Relaxed point defects in MgBeSn2P4 (I-4)

Each is one defect in a periodic cell, named by the atoms that it adds and removes. Nearby atoms may have rearranged, and its site needn't be the most stable one. Unless it was free, the lattice is the bulk crystal's, which may come from another functional.

One interstitial H atom (Be6HMg6P24Sn12, charge +1), relaxed in r2SCAN:
49
Lattice="2.8063 -8.4188 -5.6701 2.8063 8.4188 -5.6701 8.4188 -2.8063 5.6701" pbc="T T T"
Be 5.602 -2.814 -8.519
Sn 8.537 -0.11 -8.452
Be 5.253 3.062 -8.242
P 4.338 -4.077 -7.206
P 6.866 -1.547 -7.203
P 4.285 1.504 -7.171
Sn 5.737 -5.578 -5.782
Mg 2.816 -2.803 -5.684
Mg 8.405 -2.813 -5.671
Sn 5.632 0.008 -5.665
Mg 8.399 2.81 -5.684
Sn 11.192 0.005 -5.647
Sn 5.568 5.651 -5.642
P 4.31 -7.094 -4.345
P 4.061 -1.26 -4.166
P 7.174 1.272 -4.155
P 12.735 -4.353 -4.129
P 7.146 -4.34 -4.127
P 9.658 -1.275 -4.14
P 4.059 4.335 -4.143
H 4.003 -6.104 -3.362
Sn 5.583 -2.793 -2.854
Be 2.798 0.009 -2.864
Sn 5.644 2.816 -2.869
Be 8.417 -5.627 -2.847
Sn 11.177 -2.826 -2.844
Be 8.409 -0.005 -2.84
Sn 11.181 2.853 -2.815
Be 8.422 5.588 -2.837
P 4.125 1.25 -1.59
P 9.645 -9.926 -1.531
P 7.145 -6.869 -1.52
P 9.665 -4.366 -1.519
P 4.026 -4.314 -1.499
P 7.141 -1.282 -1.54
P 1.526 -1.226 -1.518
P 9.67 1.273 -1.525
P 7.142 4.352 -1.524
Sn 8.406 -2.81 -0.005
Mg 5.628 -0.004 -0.021
Mg 11.184 0.006 0.014
Sn 8.394 2.8 0
Mg 11.097 5.57 -0.047
P 9.912 -7.089 1.528
P 6.855 -4.071 1.514
P 4.401 -1.577 1.506
P 9.935 -1.538 1.527
P 6.865 1.526 1.525
Sn 8.406 -0.002 2.831

One interstitial H atom (Be6HMg6P24Sn12, charge -1), loosely relaxed in r2SCAN:
49
Lattice="2.8063 -8.4188 -5.6701 2.8063 8.4188 -5.6701 8.4188 -2.8063 5.6701" pbc="T T T"
Be 5.598 -2.825 -8.509
Sn 8.378 -0.028 -8.525
Be 5.543 2.758 -8.53
P 4.336 -4.087 -7.194
P 6.858 -1.556 -7.187
P 4.307 1.514 -7.199
Sn 5.625 -5.616 -5.664
Sn 11.193 -0.008 -5.696
Sn 5.589 5.541 -5.707
Mg 8.371 -2.845 -5.646
Sn 5.573 -0.028 -5.646
P 4.048 -6.901 -4.169
P 9.671 -1.284 -4.153
P 7.158 1.266 -4.154
P 9.677 -6.844 -4.106
P 7.102 -4.353 -4.121
P 12.755 -4.347 -4.144
P 4.049 -1.303 -4.143
P 4.051 4.318 -4.137
Be 8.378 -5.596 -2.855
Be 8.531 0.094 -2.867
Sn 11.196 -2.832 -2.827
Be 2.875 -0.01 -2.829
Sn 5.618 2.793 -2.831
Sn 5.672 -2.732 -2.65
P 7.114 -6.898 -1.555
P 3.986 -4.418 -1.584
P 9.791 1.379 -1.567
P 9.672 -9.968 -1.545
P 9.646 -4.363 -1.522
P 1.577 -1.236 -1.522
P 4.104 1.248 -1.51
P 7.138 4.363 -1.529
P 7.589 -0.819 -1.118
H 8.436 -0.12 -0.214
Mg 5.56 -5.607 -0.057
Mg 11.226 -5.616 -0.008
Mg 11.193 -0.016 -0.005
Sn 8.413 2.814 -0.012
Mg 11.211 5.597 -0.023
Sn 8.483 -2.812 0.056
Mg 5.582 0.015 0.066
P 9.937 -7.162 1.49
P 6.859 -4.068 1.48
P 4.306 -1.578 1.506
P 10.023 -1.565 1.601
Sn 8.474 -5.526 2.785
Be 5.604 -2.813 2.808
Sn 8.426 -0.008 2.827

One interstitial Cl atom (Be6ClMg6P24Sn12, charge -1), loosely relaxed in r2SCAN:
49
Lattice="2.8063 -8.4188 -5.6701 2.8063 8.4188 -5.6701 8.4188 -2.8063 5.6701" pbc="T T T"
Be 5.623 -2.798 -8.522
Be 5.564 2.788 -8.517
P 4.411 -4.088 -7.191
P 6.859 -1.505 -7.205
P 4.263 1.58 -7.176
Sn 5.651 -5.683 -5.695
Mg 8.379 -2.78 -5.674
Sn 5.57 0.031 -5.679
Mg 8.397 2.829 -5.659
Sn 5.613 5.56 -5.663
P 4.062 -6.888 -4.155
P 7.137 -4.372 -4.189
P 4.06 -1.313 -4.185
P 9.674 -1.26 -4.151
P 7.122 1.288 -4.15
P 4.039 4.315 -4.151
P 12.769 -4.312 -4.142
P 9.575 -6.683 -3.966
Sn 5.62 -8.417 -2.855
Sn 5.557 -2.9 -2.938
Be 8.404 0.017 -2.864
Be 8.316 -5.504 -2.758
Sn 11.206 -2.805 -2.834
Sn 5.594 2.813 -2.822
Be 2.967 -0.128 -2.721
P 7.084 -1.429 -1.674
P 9.755 1.459 -1.663
P 4.043 -4.395 -1.552
P 7.11 4.421 -1.556
P 9.677 -9.962 -1.524
P 7.106 -6.87 -1.499
P 9.69 -4.357 -1.517
P 1.599 -1.278 -1.491
P 4.199 1.198 -1.464
Mg 11.247 -5.644 -0.057
Sn 8.409 -8.416 -0.01
Sn 8.494 -2.803 0.026
Mg 5.822 0 0.048
Mg 11.056 -0.015 0.037
Sn 8.367 2.893 0.004
Cl 8.466 -0.001 0.192
P 9.975 -7.141 1.484
P 6.884 -4.02 1.484
P 4.361 -1.519 1.486
P 10.135 -1.734 1.753
Sn 8.486 -5.502 2.746
Be 5.608 -2.781 2.804
Sn 8.45 0 2.862
Mg 8.43 -2.815 5.644

One interstitial Cl atom (Be6ClMg6P24Sn12, charge +1), loosely relaxed in r2SCAN:
49
Lattice="2.8063 -8.4188 -5.6701 2.8063 8.4188 -5.6701 8.4188 -2.8063 5.6701" pbc="T T T"
Be 5.617 -2.797 -8.48
Sn 8.612 -0.134 -8.316
Be 5.235 3.115 -8.237
P 4.371 -4.095 -7.153
P 6.862 -1.518 -7.151
P 4.239 1.589 -7.073
Sn 5.92 -5.583 -5.85
Mg 2.828 -2.795 -5.652
Mg 8.411 -2.776 -5.616
Sn 11.215 0.037 -5.618
Sn 5.633 0.076 -5.647
P 4.824 -7.557 -4.685
Cl 3.124 -6.247 -4.28
P 4.086 -1.23 -4.176
P 7.243 1.303 -4.183
P 9.692 -6.858 -4.115
P 7.164 -4.33 -4.09
P 12.773 -4.305 -4.089
P 9.688 -1.241 -4.104
P 4.093 4.398 -4.126
Be 2.816 0.03 -2.89
Sn 5.73 2.872 -2.927
Be 8.454 -5.6 -2.821
Sn 5.578 -2.771 -2.848
Sn 11.215 -2.773 -2.791
Be 8.419 0.029 -2.82
Sn 11.057 2.919 -2.831
P 4.252 1.269 -1.702
P 1.515 -1.261 -1.624
P 9.655 -9.915 -1.511
P 7.19 -6.834 -1.487
P 4.025 -4.292 -1.514
P 9.7 -4.342 -1.496
P 7.152 -1.265 -1.546
P 9.638 1.325 -1.489
P 7.145 4.415 -1.501
Mg 5.602 -5.561 -0.051
Mg 11.15 5.491 -0.121
Sn 8.415 -2.78 -0.002
Sn 2.763 -2.735 -0.008
Mg 5.667 0.038 -0.023
Sn 8.395 2.866 0.043
Mg 11.15 0.087 0.076
P 6.791 -3.984 1.489
P 4.413 -1.541 1.488
P 9.93 -1.51 1.541
P 9.79 -6.942 1.571
Be 5.617 -2.773 2.855
Sn 8.416 0.011 2.86

One interstitial Cl atom (Be6ClMg6P24Sn12, atomic moments summing to 0.5 μB), loosely relaxed in r2SCAN:
49
Lattice="2.8063 -8.4188 -5.6701 2.8063 8.4188 -5.6701 8.4188 -2.8063 5.6701" pbc="T T T"
Be 5.583 -2.772 -8.488
Sn 8.618 -0.147 -8.396
Be 5.222 3.039 -8.317
P 4.315 -4.045 -7.169
P 6.841 -1.489 -7.185
P 4.18 1.6 -7.057
Sn 5.839 -5.536 -5.837
Sn 5.603 0.086 -5.662
Mg 2.886 -8.365 -5.583
Mg 8.387 -2.752 -5.648
Sn 11.21 0.031 -5.613
P 4.054 -1.218 -4.172
P 7.24 1.306 -4.215
P 9.646 -6.861 -4.125
Cl 3.277 -6.456 -4.105
P 7.142 -4.29 -4.102
P 12.753 -4.284 -4.107
P 9.656 -1.238 -4.105
P 4.082 4.436 -4.144
Sn 5.746 2.914 -2.977
Be 2.798 0.061 -2.875
Be 8.416 -5.589 -2.828
Sn 5.546 -2.765 -2.841
Sn 11.184 -2.773 -2.79
Be 8.378 0.032 -2.813
Sn 11.101 2.91 -2.824
Be 8.519 5.568 -2.741
P 4.23 1.388 -1.768
P 1.489 -1.21 -1.557
P 7.18 -6.862 -1.504
P 3.985 -4.304 -1.532
P 9.645 -4.314 -1.494
P 7.066 -1.212 -1.512
P 9.619 1.33 -1.501
P 7.15 4.414 -1.493
P 9.707 -9.947 -1.444
Mg 5.6 -5.562 -0.086
Mg 11.191 -5.583 0.026
Sn 2.795 -2.715 0.003
Sn 8.362 -2.745 0.004
Mg 5.48 0.068 0.009
Sn 8.378 2.853 0.045
Mg 11.116 0.112 0.092
P 2.69 0.553 0.626
P 6.809 -4.032 1.5
P 9.793 -6.97 1.576
P 4.5 -1.674 1.581
P 9.893 -1.491 1.55
Sn 8.37 0.024 2.874

One interstitial S atom (Be6Mg6P24SSn12, charge -2), loosely relaxed in r2SCAN:
49
Lattice="2.8063 -8.4188 -5.6701 2.8063 8.4188 -5.6701 8.4188 -2.8063 5.6701" pbc="T T T"
Be 5.625 -2.798 -8.531
Be 5.556 2.797 -8.529
P 4.402 -4.095 -7.226
P 6.857 -1.496 -7.212
P 4.243 1.595 -7.186
Sn 5.648 -5.69 -5.725
Mg 8.385 -2.788 -5.69
Sn 5.559 0.046 -5.689
Sn 5.608 5.538 -5.657
P 4.05 -6.889 -4.178
P 7.113 -4.362 -4.21
P 12.761 -4.329 -4.165
P 4.038 -1.314 -4.221
P 9.677 -1.253 -4.176
P 7.127 1.303 -4.167
P 4.038 4.289 -4.145
P 9.519 -6.628 -3.895
Sn 5.549 -2.872 -2.982
Sn 5.617 -8.41 -2.871
Sn 11.203 -2.807 -2.853
Be 8.377 0.005 -2.866
Sn 5.592 2.792 -2.802
Be 8.264 -5.431 -2.735
Be 3.055 -0.19 -2.653
P 7.064 -1.418 -1.702
P 9.691 -9.953 -1.563
P 4.048 -4.386 -1.574
P 9.725 1.421 -1.637
P 7.089 -6.857 -1.499
P 9.652 -4.286 -1.508
P 1.607 -1.307 -1.491
P 7.124 4.388 -1.547
P 4.254 1.161 -1.408
Mg 11.221 -5.632 -0.112
Sn 8.423 -8.411 -0.039
Mg 5.6 -5.547 0.012
Sn 8.326 2.806 0.046
Sn 8.55 -2.655 0.081
Mg 11.005 -0.057 0.086
Mg 5.912 -0.001 0.106
S 8.458 -0.051 0.286
P 9.975 -7.126 1.463
P 6.911 -3.97 1.468
P 4.36 -1.526 1.484
P 10.259 -1.794 1.857
Sn 8.452 -5.514 2.744
Be 5.604 -2.793 2.807
Sn 8.488 -0.023 2.764
Mg 8.423 -2.827 5.615

One interstitial S atom (Be6Mg6P24SSn12), loosely relaxed in r2SCAN:
49
Lattice="2.8063 -8.4188 -5.6701 2.8063 8.4188 -5.6701 8.4188 -2.8063 5.6701" pbc="T T T"
Be 5.625 -2.804 -8.49
Sn 8.617 -0.113 -8.348
Be 5.322 3.004 -8.32
P 4.389 -4.088 -7.164
P 6.876 -1.516 -7.161
P 4.247 1.587 -7.053
Sn 5.907 -5.578 -5.815
Mg 13.899 -2.791 -5.714
Mg 2.839 -2.829 -5.637
Mg 8.428 -2.761 -5.627
Sn 5.63 0.057 -5.648
P 4.807 -7.483 -4.653
S 3.077 -6.299 -4.379
P 4.082 -1.238 -4.158
P 7.24 1.294 -4.189
P 9.684 -6.861 -4.115
P 7.189 -4.302 -4.089
P 12.77 -4.321 -4.1
P 9.714 -1.242 -4.105
P 4.099 4.399 -4.139
Be 2.802 0.03 -2.864
Sn 5.722 2.865 -2.932
Be 8.452 -5.594 -2.81
Sn 5.581 -2.782 -2.834
Sn 11.242 -2.776 -2.783
Be 8.429 0.025 -2.823
Sn 11.087 2.919 -2.836
P 4.244 1.283 -1.695
P 9.602 -9.918 -1.567
P 1.456 -1.196 -1.568
P 7.193 -6.834 -1.479
P 4.01 -4.287 -1.518
P 9.716 -4.344 -1.487
P 7.154 -1.258 -1.538
P 9.64 1.329 -1.495
P 7.145 4.403 -1.511
Mg 5.591 -5.56 -0.062
Sn 8.416 -2.787 0.002
Sn 2.752 -2.705 -0.02
Mg 5.644 0.03 -0.014
Sn 8.391 2.857 0.039
Sn 8.443 -8.368 0.056
Mg 11.149 0.089 0.072
P 6.798 -4.007 1.485
P 4.416 -1.564 1.501
P 9.928 -1.505 1.546
P 9.825 -6.956 1.599
Be 5.602 -2.797 2.815
Sn 8.41 0.012 2.874

One interstitial S atom (Be6Mg6P24SSn12, charge +2), loosely relaxed in r2SCAN:
49
Lattice="2.8063 -8.4188 -5.6701 2.8063 8.4188 -5.6701 8.4188 -2.8063 5.6701" pbc="T T T"
S 5.404 1.664 -9.141
Be 5.627 -2.878 -8.517
Sn 8.64 -0.226 -8.332
P 4.391 1.283 -7.252
P 4.351 -4.11 -7.186
P 6.915 -1.647 -7.179
Sn 5.695 -5.583 -5.689
Mg 2.872 -2.717 -5.744
Mg 2.869 2.894 -5.745
Mg 8.468 -2.877 -5.639
Sn 5.778 -0.091 -5.599
P 4.434 -7.43 -4.362
P 9.732 -1.29 -4.151
P 4.114 -1.247 -4.155
P 4.122 4.337 -4.163
P 7.165 -4.363 -4.093
P 12.758 -4.434 -4.138
P 7.231 1.299 -4.136
Sn 11.107 -2.988 -2.897
Be 2.842 0.038 -2.884
Be 8.481 -0.002 -2.862
Be 8.407 -5.692 -2.842
Be 2.645 -4.847 -2.838
Sn 5.674 -2.741 -2.835
Sn 5.66 2.814 -2.835
P 1.575 -1.236 -1.592
P 9.728 1.286 -1.578
P 9.722 -9.941 -1.532
P 7.17 -6.907 -1.478
P 9.607 -4.409 -1.516
P 4.116 -4.232 -1.498
P 7.206 -1.216 -1.548
P 4.11 1.261 -1.544
P 7.196 4.331 -1.52
Mg 11.138 5.442 -0.111
Sn 8.474 -8.423 0.024
Mg 5.627 -5.593 -0.024
Sn 8.432 -2.773 -0.023
Sn 2.809 -2.72 0.021
Mg 5.648 0.001 -0.021
Sn 8.414 2.739 -0.015
P 9.799 -6.813 1.437
P 10.046 -1.52 1.437
P 6.822 -3.973 1.477
P 4.461 -1.581 1.517
P 6.89 1.497 1.535
Sn 8.308 -5.435 2.83
Be 5.645 -2.806 2.847
Sn 8.469 -0.029 2.798

One interstitial S atom (Be6Mg6P24SSn12, charge -1, atomic moments summing to 0.4 μB), loosely relaxed in r2SCAN:
49
Lattice="2.8063 -8.4188 -5.6701 2.8063 8.4188 -5.6701 8.4188 -2.8063 5.6701" pbc="T T T"
Be 5.602 -2.815 -8.5
Sn 8.637 -0.124 -8.288
Be 5.323 3.016 -8.327
P 4.406 -4.069 -7.152
P 6.826 -1.568 -7.157
P 4.274 1.599 -7.058
Sn 5.904 -5.589 -5.804
Mg 13.911 -2.783 -5.71
Mg 2.839 -2.838 -5.628
Mg 8.422 -2.762 -5.639
Sn 5.621 0.033 -5.648
P 4.813 -7.498 -4.619
S 3.093 -6.282 -4.382
P 7.247 1.284 -4.205
P 4.08 4.398 -4.151
P 9.682 -6.856 -4.122
P 7.208 -4.312 -4.095
P 12.775 -4.321 -4.112
P 4.062 -1.239 -4.15
P 9.702 -1.237 -4.116
Be 2.795 0.03 -2.866
Sn 5.711 2.852 -2.938
Be 8.479 -5.578 -2.824
Sn 5.594 -2.777 -2.823
Sn 11.243 -2.771 -2.773
Be 8.432 0.028 -2.832
Sn 11.076 2.935 -2.832
P 4.232 1.265 -1.692
P 9.576 -9.947 -1.558
P 1.465 -1.187 -1.569
P 7.24 -6.774 -1.475
P 9.718 -4.357 -1.48
P 4.002 -4.301 -1.515
P 7.181 -1.232 -1.529
P 9.632 1.322 -1.499
P 7.143 4.412 -1.527
Mg 5.6 -5.558 -0.066
Sn 8.434 -8.362 0.046
Sn 8.426 -2.787 0.001
Sn 2.754 -2.703 -0.022
Mg 5.649 0.033 -0.015
Sn 8.384 2.861 0.032
Mg 11.149 0.077 0.061
P 6.787 -3.994 1.478
P 4.409 -1.557 1.481
P 9.937 -1.51 1.543
P 9.812 -6.954 1.606
Be 5.584 -2.79 2.804
Sn 8.407 0.007 2.9

One interstitial S atom (Be6Mg6P24SSn12, charge +1, atomic moments summing to 0.5 μB), loosely relaxed in r2SCAN:
49
Lattice="2.8063 -8.4188 -5.6701 2.8063 8.4188 -5.6701 8.4188 -2.8063 5.6701" pbc="T T T"
Be 5.625 -2.798 -8.505
Sn 8.607 -0.172 -8.361
Be 5.3 2.974 -8.301
P 4.369 -4.059 -7.192
P 6.856 -1.528 -7.166
P 4.236 1.558 -7.06
Sn 5.929 -5.525 -5.91
Mg 13.822 -2.799 -5.709
Mg 2.828 -2.828 -5.631
Mg 8.422 -2.766 -5.63
Sn 5.626 0.053 -5.639
Sn 11.206 0.07 -5.606
P 4.802 -7.405 -4.667
S 3.079 -6.279 -4.413
P 4.077 -1.246 -4.151
P 7.254 1.282 -4.197
P 9.678 -6.866 -4.119
P 7.173 -4.332 -4.101
P 12.756 -4.329 -4.096
P 9.7 -1.249 -4.1
P 4.102 4.388 -4.137
Sn 5.753 2.866 -2.952
Be 2.836 0.067 -2.866
Be 8.445 -5.611 -2.819
Sn 5.585 -2.787 -2.843
Sn 11.216 -2.797 -2.781
Be 8.432 0.022 -2.821
Sn 11.09 2.954 -2.772
P 4.278 1.29 -1.705
P 9.597 -9.876 -1.559
P 7.151 -6.838 -1.511
P 9.696 -4.363 -1.482
P 4.011 -4.305 -1.534
P 7.162 -1.273 -1.539
P 1.548 -1.146 -1.496
P 9.644 1.331 -1.48
P 7.146 4.404 -1.507
Mg 5.599 -5.554 -0.049
Sn 8.424 -2.789 0.011
Sn 2.793 -2.747 0.009
Mg 5.663 0.025 -0.022
Sn 8.377 2.853 0.043
Mg 11.157 0.079 0.069
P 6.815 -3.999 1.513
P 4.442 -1.571 1.495
P 9.938 -1.508 1.55
P 9.82 -6.957 1.626
Be 5.605 -2.791 2.841
Sn 8.413 0.018 2.852

One interstitial Cu atom (Be6CuMg6P24Sn12, charge -1), loosely relaxed in r2SCAN:
49
Lattice="2.8063 -8.4188 -5.6701 2.8063 8.4188 -5.6701 8.4188 -2.8063 5.6701" pbc="T T T"
Be 5.649 -2.796 -8.818
Sn 8.4 0.003 -8.32
P 4.366 1.558 -7.243
P 6.555 -1.869 -7.085
P 4.889 -3.466 -6.882
Sn 5.593 -5.585 -5.665
Mg 8.394 -2.859 -5.707
Sn 5.542 -0.044 -5.687
Mg 2.832 -2.75 -5.615
P 12.673 -4.335 -4.27
P 4.078 4.301 -4.291
P 9.634 -1.247 -4.228
P 7.13 1.248 -4.22
P 4.105 -6.893 -4.143
P 7.214 -4.376 -4.119
P 4.065 -1.249 -4.054
Be 8.324 5.545 -2.951
Cu 11.727 -6.053 -2.859
Be 2.847 -5.613 -2.89
Be 8.543 -5.573 -2.878
Sn 11.207 -2.729 -2.886
Be 8.384 -0.013 -2.901
Sn 5.54 2.75 -2.902
Sn 5.669 -2.816 -2.847
Be 2.8 -0.012 -2.806
P 7.058 4.329 -1.65
P 7.3 -6.789 -1.582
P 4.1 -4.351 -1.564
P 9.683 1.242 -1.617
P 9.51 -10.155 -1.537
P 9.752 -4.318 -1.546
P 1.506 -1.285 -1.542
P 7.164 -1.241 -1.517
P 4.059 1.26 -1.491
Sn 8.345 2.782 -0.166
Sn 8.421 -8.433 -0.08
Mg 5.654 -5.657 -0.081
Mg 11.167 -0.055 -0.053
Mg 11.232 -11.186 -0.027
Sn 2.853 -2.786 -0.05
Sn 8.444 -2.795 0.003
Mg 5.662 0.033 0.084
P 9.986 -7.187 1.47
P 6.87 -4.104 1.468
P 9.986 -1.587 1.533
P 4.319 -1.508 1.508
P 7.054 1.537 1.606
Sn 8.432 -5.628 2.763
Sn 8.605 -0.258 3.248

One interstitial Cu atom (Be16CuMg16P64Sn32, charge +1), relaxed in r2SCAN:
129
Lattice="11.2251 11.2251 0 -11.2251 11.2251 0 0 11.2251 11.3403" pbc="T T T"
Mg 0.001 5.616 0.01
Sn -2.807 8.421 0.007
Sn 2.795 8.416 0.009
Mg -5.613 11.229 0.003
Mg 0.002 11.24 0.015
Mg 5.615 11.226 0.011
Sn -8.428 14.019 0.006
Sn 2.806 14.026 0
Sn 8.423 14.02 0.012
Sn -2.811 19.635 0.004
Mg -0.001 22.442 0.018
P -1.268 4.077 1.527
P -4.345 7.154 1.539
P 1.256 7.151 1.541
P -6.887 9.686 1.522
P -1.269 9.7 1.525
P 4.328 9.701 1.525
P -9.969 12.756 1.541
P -4.353 12.769 1.537
P 1.255 12.786 1.542
P 6.884 12.751 1.542
P -6.892 15.301 1.524
P -1.334 15.301 1.523
P 4.38 15.283 1.504
P -4.391 18.396 1.523
P 1.327 18.376 1.539
P -1.263 20.889 1.531
Sn 2.794 5.611 2.844
Be -5.591 8.444 2.834
Be -0.006 8.433 2.838
Be 5.587 8.443 2.844
Sn -2.801 11.238 2.843
Sn 2.792 11.234 2.845
Be -5.645 14.028 2.836
Be -0.028 14.042 2.829
Be 5.627 14.03 2.843
Be 11.221 14.038 2.841
Sn -2.945 16.807 2.843
Sn 8.423 16.839 2.845
Cu -0.019 16.854 2.798
Sn 2.938 16.869 2.839
Be 0.015 19.647 2.84
Sn -2.798 22.44 2.844
Sn 2.792 22.439 2.844
P -1.268 7.157 4.148
P -4.332 9.696 4.15
P -6.893 12.75 4.148
P 4.338 12.774 4.143
P 1.272 15.362 4.144
P -6.892 18.379 4.148
P -4.345 20.905 4.147
P -1.268 23.985 4.149
P 1.265 9.686 4.151
P -1.269 12.783 4.154
P -9.957 15.289 4.152
P -4.395 15.254 4.189
P 6.891 15.293 4.151
P -1.29 18.321 4.158
P 4.396 18.416 4.183
P 1.269 20.888 4.161
Mg -2.802 8.426 5.67
Mg 2.801 8.426 5.673
Sn -0.007 11.222 5.672
Sn 5.604 11.224 5.666
Mg -2.813 14.022 5.687
Mg 2.81 14.039 5.668
Sn -5.643 16.835 5.688
Sn 5.636 16.83 5.688
Sn 11.221 16.832 5.667
Mg -2.824 19.656 5.68
Mg 2.814 19.653 5.687
Sn -0.001 22.442 5.673
Sn 5.607 22.442 5.677
Mg -2.799 25.259 5.674
Mg 2.804 25.255 5.671
Sn -0.009 16.832 5.794
P -1.55 9.962 7.206
P -4.085 12.492 7.204
P 1.533 12.509 7.182
P -7.17 15.559 7.216
P 4.056 15.582 7.199
P -9.694 18.109 7.189
P -4.075 18.101 7.189
P 1.548 18.143 7.235
P 7.16 18.12 7.202
P -7.159 21.184 7.201
P -1.546 21.177 7.202
P 4.071 21.181 7.218
P -4.082 23.725 7.186
P 1.539 23.717 7.192
P -1.543 26.796 7.206
P -1.567 15.535 7.251
Sn -0.007 8.42 8.501
Be 2.805 11.245 8.495
Sn 0.002 14.012 8.542
Sn 5.595 14.032 8.498
Be -8.429 16.849 8.501
Be -2.819 16.849 8.525
Be 2.805 16.849 8.523
Be 8.421 16.85 8.504
Sn 5.612 19.643 8.521
Sn -5.608 19.651 8.501
Sn -0.014 19.662 8.543
Be -2.818 22.458 8.498
Be 2.804 22.461 8.513
Be 8.412 22.456 8.514
Sn 0 25.255 8.501
Sn 5.605 25.255 8.52
P -1.54 12.47 9.834
P -4.071 15.56 9.823
P 1.537 15.571 9.826
P -7.134 18.089 9.803
P -1.541 18.1 9.831
P 4.071 18.108 9.826
P -9.698 21.2 9.802
P -4.076 21.189 9.817
P 1.539 21.198 9.83
P 7.149 21.184 9.826
P -7.151 23.712 9.819
P -1.529 23.703 9.808
P 4.078 23.708 9.828
P -4.093 26.809 9.798
P 1.542 26.791 9.812
P -1.536 29.33 9.82
Mg -5.591 16.849 11.337
Mg 5.595 16.835 11.339
Sn -8.391 19.661 11.288
Sn -2.844 25.234 11.293
Mg 0.005 28.063 11.305

One interstitial Cu atom (Be16CuMg16P64Sn32, atomic moments summing to 0.5 μB), relaxed in r2SCAN:
129
Lattice="11.2251 11.2251 0 -11.2251 11.2251 0 0 11.2251 11.3403" pbc="T T T"
Mg -5.593 5.624 -0.001
Mg 0.003 5.617 0.012
Sn -2.807 8.424 0.01
Sn 2.806 8.42 0.016
Sn 8.394 8.413 0.007
Mg -0.002 11.249 0.016
Mg 5.615 11.229 0.009
Sn -8.425 14.015 0.008
Sn 2.803 14.03 0.008
Sn 8.422 14.022 0.013
Mg 0.001 22.436 0.019
P -1.264 4.075 1.53
P -4.347 7.156 1.54
P 1.257 7.155 1.543
P -6.869 9.691 1.523
P -1.267 9.704 1.529
P 4.34 9.703 1.53
P -9.97 12.752 1.539
P -4.365 12.765 1.536
P 1.244 12.796 1.543
P 6.878 12.757 1.543
P -6.886 15.295 1.523
P -1.274 15.292 1.518
P 4.388 15.281 1.508
P -4.444 18.42 1.489
P 1.289 18.386 1.524
P -1.265 20.885 1.532
Be -5.587 8.448 2.839
Be -0.003 8.438 2.843
Be 5.583 8.449 2.842
Sn -2.804 11.246 2.844
Sn 2.795 11.242 2.835
Be -5.646 14.022 2.842
Be -0.014 14.049 2.846
Be 5.627 14.031 2.846
Be 11.225 14.035 2.841
Sn -8.423 16.837 2.842
Sn -2.95 16.819 2.814
Cu -0.007 16.845 2.819
Sn 8.423 16.84 2.848
Sn 2.925 16.874 2.832
Be 0.011 19.649 2.847
Sn -2.799 22.438 2.843
Sn 2.797 22.435 2.85
P 4.348 12.769 4.149
P -1.265 23.982 4.15
P -1.263 7.157 4.152
P -4.327 9.695 4.154
P 1.27 9.689 4.152
P -6.889 12.753 4.153
P -1.263 12.786 4.156
P -4.399 15.238 4.183
P -9.953 15.29 4.152
P 6.89 15.293 4.157
P 1.286 15.35 4.162
P -1.263 18.322 4.158
P -6.887 18.379 4.151
P 4.398 18.419 4.177
P -4.34 20.896 4.151
P 1.268 20.879 4.163
Mg -2.799 8.427 5.676
Mg 2.803 8.426 5.673
Sn -0.001 11.227 5.672
Mg -2.809 14.034 5.683
Mg 2.823 14.038 5.672
Sn -5.633 16.824 5.678
Sn 5.63 16.834 5.688
Mg -2.807 19.64 5.67
Mg 2.819 19.652 5.688
Sn -5.612 22.445 5.668
Sn 0.001 22.435 5.673
Sn 5.617 22.45 5.679
Mg -2.797 25.257 5.676
Mg 2.807 25.254 5.675
Sn 0 28.056 5.674
Sn 0.019 16.85 5.798
P -1.544 9.966 7.207
P -4.074 12.5 7.205
P 1.538 12.51 7.186
P -1.555 15.547 7.245
P -7.168 15.565 7.215
P 4.055 15.582 7.199
P -9.69 18.112 7.195
P -4.072 18.098 7.186
P 7.16 18.119 7.206
P -7.155 21.182 7.202
P -1.547 21.172 7.201
P 4.075 21.188 7.215
P -4.077 23.722 7.19
P 1.536 23.716 7.196
P -1.542 26.793 7.21
P 1.573 18.146 7.256
Be -2.807 11.239 8.511
Be 2.807 11.243 8.497
Sn 0.006 14.021 8.539
Sn 5.601 14.035 8.5
Be 2.813 16.849 8.531
Be 8.417 16.849 8.507
Be -8.423 16.851 8.504
Be -2.812 16.851 8.523
Sn -5.606 19.645 8.502
Sn 11.218 19.646 8.511
Sn -0.005 19.664 8.543
Sn 5.615 19.651 8.524
Be -2.812 22.458 8.5
Be 2.805 22.462 8.514
Sn -0.001 25.253 8.515
Sn 5.607 25.257 8.521
P -1.534 12.476 9.835
P -4.067 15.568 9.823
P 1.543 15.573 9.83
P -7.136 18.092 9.808
P -1.538 18.103 9.833
P 4.072 18.113 9.825
P -9.689 21.196 9.806
P -4.073 21.187 9.815
P 1.541 21.202 9.838
P 7.156 21.198 9.818
P -7.149 23.711 9.815
P -1.539 23.706 9.815
P 4.074 23.712 9.83
P -4.087 26.8 9.803
P 1.548 26.797 9.811
P -1.548 29.333 9.823
Mg 5.591 16.832 11.327
Sn -8.389 19.66 11.309
Mg -5.61 22.456 11.338
Sn -2.834 25.246 11.319
Mg 0.002 28.064 11.304
